Relaxed structures from a DFT study of EtOH adsorbed on fluorinated monoclinic HfO2(001), with 7.6 bridging F per nm²

They can include metastable forms and reference structures, such as a clean host or a free molecule. Learned potentials proposed many of the starting structures, and made any amorphous part.

A slab (C2F16H6Hf32O57), relaxed in r2SCAN+rVV10 with the first 28 atoms held:
113
Lattice="10.179 0 0 0 10.3684 0 0 0 31" pbc="T T F"
F 4.031 1.17 5
F 9.121 1.17 5
F 4.032 6.354 5
F 9.121 6.354 5
O 4.256 3.743 5.235
O 9.346 3.743 5.235
O 4.256 8.927 5.235
O 9.346 8.927 5.235
F 1.398 0.967 5.609
F 6.487 0.967 5.609
F 1.398 6.151 5.609
F 6.488 6.151 5.609
Hf 3.034 4.912 6.149
Hf 8.123 4.912 6.149
Hf 3.034 10.096 6.149
Hf 8.123 10.096 6.149
Hf 0.001 2.387 6.374
Hf 5.09 2.387 6.374
Hf 0.001 7.572 6.374
Hf 5.09 7.572 6.374
O 1.676 3.53 6.748
O 6.765 3.53 6.748
O 1.676 8.714 6.748
O 6.765 8.714 6.748
O 3.606 1.24 7.465
O 8.695 1.24 7.466
O 3.606 6.424 7.466
O 8.695 6.424 7.465
O 4.037 3.888 7.768
O 9.127 3.889 7.768
O 4.034 9.073 7.775
O 9.13 9.074 7.771
O 0.854 1.596 8.268
O 5.94 1.599 8.264
O 0.852 6.783 8.263
O 5.942 6.784 8.262
Hf 2.461 2.776 8.666
Hf 7.551 2.771 8.662
Hf 2.455 7.963 8.671
Hf 7.551 7.957 8.663
Hf 4.707 0.226 9.113
Hf 9.807 0.222 9.121
Hf 4.704 5.412 9.11
Hf 9.795 5.41 9.109
O 6.358 4.218 9.442
O 6.367 9.41 9.438
O 1.265 4.216 9.45
O 1.276 9.402 9.47
O 3.137 1.325 10.064
O 8.233 1.323 10.058
O 3.136 6.514 10.057
O 8.229 6.508 10.051
O 3.611 3.847 10.338
O 8.702 3.844 10.338
O 8.713 9.027 10.347
O 3.622 9.038 10.361
O 0.398 6.139 10.948
O 5.478 6.131 10.947
O 0.395 0.944 10.973
O 5.485 0.944 10.95
Hf 2.051 4.945 11.284
Hf 7.135 4.946 11.274
Hf 2.071 10.139 11.325
Hf 7.139 10.122 11.28
Hf 4.279 2.386 11.735
Hf 9.374 2.397 11.729
Hf 4.293 7.59 11.738
Hf 9.403 7.588 11.734
O 0.803 3.57 12.123
O 5.905 3.563 12.115
O 0.844 8.744 12.139
O 5.952 8.696 12.084
O 7.782 1.284 12.646
O 2.707 6.476 12.641
O 7.825 6.462 12.63
O 2.694 1.305 12.667
O 3.147 3.942 12.914
O 8.239 3.933 12.913
O 8.263 9.125 12.928
O 3.188 9.139 12.975
O 5.045 1.673 13.618
O 5.086 6.801 13.638
O 10.097 1.686 13.682
O 10.162 6.848 13.67
Hf 1.646 2.768 14.004
Hf 6.738 2.772 13.981
Hf 6.78 7.91 13.985
Hf 1.683 7.975 14.029
Hf 3.712 5.446 14.244
Hf 8.823 5.433 14.249
Hf 8.775 0.258 14.266
Hf 3.734 0.306 14.402
F 5.407 9.313 14.649
F 0.302 4.236 14.785
F 5.385 4.222 14.752
F 0.272 9.424 14.759
O 2.357 1.409 15.203
O 7.456 1.358 15.193
O 2.5 6.607 15.184
O 7.584 6.566 15.181
F 7.852 3.931 15.376
F 2.772 3.962 15.389
F 7.835 9.136 15.4
F 2.716 9.162 15.448
H 5.846 0.796 16.144
O 4.87 0.797 16.251
H 4.842 3.418 17.019
C 4.469 1.363 17.523
H 3.388 1.466 17.45
H 6.235 2.586 17.736
C 5.148 2.687 17.766
H 4.71 0.631 18.298
H 4.871 3.066 18.752

A slab (C2F16H6Hf32O57), relaxed in r2SCAN+rVV10 with the first 28 atoms held:
113
Lattice="10.179 0 0 0 10.3684 0 0 0 31" pbc="T T F"
F 4.031 1.17 5
F 9.121 1.17 5
F 4.032 6.354 5
F 9.121 6.354 5
O 4.256 3.743 5.235
O 9.346 3.743 5.235
O 4.256 8.927 5.235
O 9.346 8.927 5.235
F 1.398 0.967 5.609
F 6.487 0.967 5.609
F 1.398 6.151 5.609
F 6.488 6.151 5.609
Hf 3.034 4.912 6.149
Hf 8.123 4.912 6.149
Hf 3.034 10.096 6.149
Hf 8.123 10.096 6.149
Hf 0.001 2.387 6.374
Hf 5.09 2.387 6.374
Hf 0.001 7.572 6.374
Hf 5.09 7.572 6.374
O 1.676 3.53 6.748
O 6.765 3.53 6.748
O 1.676 8.714 6.748
O 6.765 8.714 6.748
O 3.606 1.24 7.465
O 8.695 1.24 7.466
O 3.606 6.424 7.466
O 8.695 6.424 7.465
O 4.04 3.89 7.771
O 9.124 3.889 7.775
O 4.038 9.073 7.767
O 9.126 9.072 7.768
O 0.853 1.599 8.262
O 5.941 1.599 8.263
O 0.85 6.784 8.265
O 5.943 6.781 8.268
Hf 2.461 2.773 8.663
Hf 7.545 2.779 8.671
Hf 2.462 7.955 8.662
Hf 7.551 7.96 8.666
Hf 4.706 0.226 9.109
Hf 9.793 0.228 9.11
Hf 4.718 5.406 9.121
Hf 9.796 5.411 9.113
O 1.277 4.226 9.439
O 1.269 9.403 9.442
O 6.355 9.4 9.45
O 6.366 4.218 9.469
O 3.14 1.323 10.05
O 8.225 1.33 10.056
O 3.144 6.507 10.058
O 8.226 6.51 10.065
O 3.622 3.843 10.346
O 3.613 9.028 10.336
O 8.701 9.031 10.339
O 8.712 3.854 10.361
O 0.389 0.949 10.945
O 5.487 0.955 10.948
O 0.394 6.128 10.953
O 5.484 6.127 10.973
Hf 2.049 4.938 11.28
Hf 7.162 4.955 11.326
Hf 2.046 10.133 11.272
Hf 7.141 10.129 11.284
Hf 4.314 2.404 11.733
Hf 9.382 2.406 11.739
Hf 4.285 7.582 11.728
Hf 9.366 7.57 11.737
O 0.861 3.515 12.088
O 5.934 3.559 12.138
O 0.815 8.75 12.114
O 5.894 8.753 12.121
O 2.734 1.28 12.629
O 7.798 1.291 12.64
O 2.692 6.471 12.644
O 7.783 6.488 12.668
O 3.173 3.942 12.928
O 3.151 9.12 12.909
O 8.236 9.126 12.915
O 8.278 3.953 12.974
O 10.177 1.615 13.637
O 10.129 6.866 13.627
O 5.072 1.663 13.668
O 5.006 6.871 13.683
Hf 1.69 2.726 13.987
Hf 6.771 2.79 14.027
Hf 1.65 7.96 13.974
Hf 6.736 7.952 14.004
Hf 3.734 0.25 14.248
Hf 8.802 0.263 14.245
Hf 3.683 5.443 14.266
Hf 8.822 5.486 14.407
F 0.312 4.123 14.659
F 5.357 4.24 14.755
F 0.293 9.403 14.762
F 5.389 9.419 14.782
O 2.496 1.382 15.18
O 7.59 1.424 15.183
O 2.357 6.542 15.189
O 7.454 6.598 15.204
F 2.743 3.954 15.399
F 7.794 3.978 15.444
F 2.761 9.114 15.37
F 7.853 9.151 15.387
H 0.765 5.919 16.066
O 9.98 5.943 16.263
H 9.86 7.978 16.685
C 9.722 7.024 17.2
H 8.669 6.932 17.454
H 1.501 6.968 18.093
C 0.453 6.894 18.394
H 0.298 5.94 18.899
H 0.249 7.7 19.1

A slab (C2F16H6Hf32O57), relaxed in r2SCAN+rVV10 with the first 28 atoms held:
113
Lattice="10.179 0 0 0 10.3684 0 0 0 31" pbc="T T F"
F 4.031 1.17 5
F 9.121 1.17 5
F 4.032 6.354 5
F 9.121 6.354 5
O 4.256 3.743 5.235
O 9.346 3.743 5.235
O 4.256 8.927 5.235
O 9.346 8.927 5.235
F 1.398 0.967 5.609
F 6.487 0.967 5.609
F 1.398 6.151 5.609
F 6.488 6.151 5.609
Hf 3.034 4.912 6.149
Hf 8.123 4.912 6.149
Hf 3.034 10.096 6.149
Hf 8.123 10.096 6.149
Hf 0.001 2.387 6.374
Hf 5.09 2.387 6.374
Hf 0.001 7.572 6.374
Hf 5.09 7.572 6.374
O 1.676 3.53 6.748
O 6.765 3.53 6.748
O 1.676 8.714 6.748
O 6.765 8.714 6.748
O 3.606 1.24 7.465
O 8.695 1.24 7.466
O 3.606 6.424 7.466
O 8.695 6.424 7.465
O 4.034 3.888 7.775
O 9.13 3.89 7.771
O 4.037 9.072 7.768
O 9.127 9.073 7.767
O 0.852 1.599 8.263
O 5.942 1.599 8.262
O 0.854 6.781 8.268
O 5.94 6.784 8.264
Hf 2.455 2.779 8.671
Hf 7.551 2.773 8.663
Hf 2.461 7.96 8.666
Hf 7.551 7.955 8.661
Hf 4.704 0.228 9.11
Hf 9.795 0.226 9.11
Hf 4.707 5.411 9.113
Hf 9.807 5.406 9.121
O 6.367 4.227 9.437
O 1.265 9.4 9.45
O 6.358 9.402 9.442
O 1.276 4.218 9.47
O 3.136 1.33 10.056
O 8.229 1.324 10.051
O 3.137 6.51 10.064
O 8.233 6.508 10.058
O 8.713 3.843 10.346
O 3.61 9.032 10.338
O 8.702 9.028 10.338
O 3.622 3.854 10.361
O 5.477 0.947 10.946
O 0.398 0.956 10.948
O 0.394 6.128 10.973
O 5.485 6.128 10.95
Hf 7.139 4.938 11.279
Hf 2.071 4.955 11.325
Hf 2.051 10.129 11.283
Hf 7.135 10.131 11.274
Hf 4.293 2.406 11.738
Hf 9.403 2.405 11.734
Hf 4.279 7.57 11.735
Hf 9.373 7.582 11.729
O 5.953 3.512 12.082
O 0.844 3.56 12.139
O 5.904 8.748 12.115
O 0.803 8.754 12.122
O 2.707 1.292 12.64
O 7.825 1.278 12.629
O 7.781 6.469 12.646
O 2.694 6.49 12.667
O 8.263 3.941 12.928
O 3.146 9.126 12.914
O 8.238 9.117 12.913
O 3.187 3.955 12.975
O 5.087 1.617 13.637
O 5.045 6.858 13.618
O 10.162 1.664 13.67
O 10.097 6.87 13.682
Hf 6.78 2.727 13.984
Hf 1.682 2.792 14.028
Hf 1.645 7.953 14.003
Hf 6.736 7.958 13.981
Hf 8.823 0.249 14.249
Hf 3.712 0.264 14.243
Hf 8.774 5.443 14.266
Hf 3.733 5.49 14.402
F 5.409 4.131 14.644
F 0.271 4.241 14.759
F 0.299 9.419 14.784
F 5.383 9.405 14.753
O 2.502 1.426 15.184
O 7.584 1.382 15.181
O 7.455 6.543 15.194
O 2.358 6.595 15.203
F 2.715 3.981 15.449
F 7.836 3.952 15.4
F 7.85 9.117 15.375
F 2.765 9.151 15.387
H 5.846 5.979 16.141
O 4.87 5.978 16.25
H 4.647 8.586 17.024
H 3.378 6.525 17.497
C 4.465 6.51 17.535
H 6.13 7.878 17.698
C 5.039 7.886 17.761
H 4.788 5.799 18.3
H 4.761 8.24 18.755
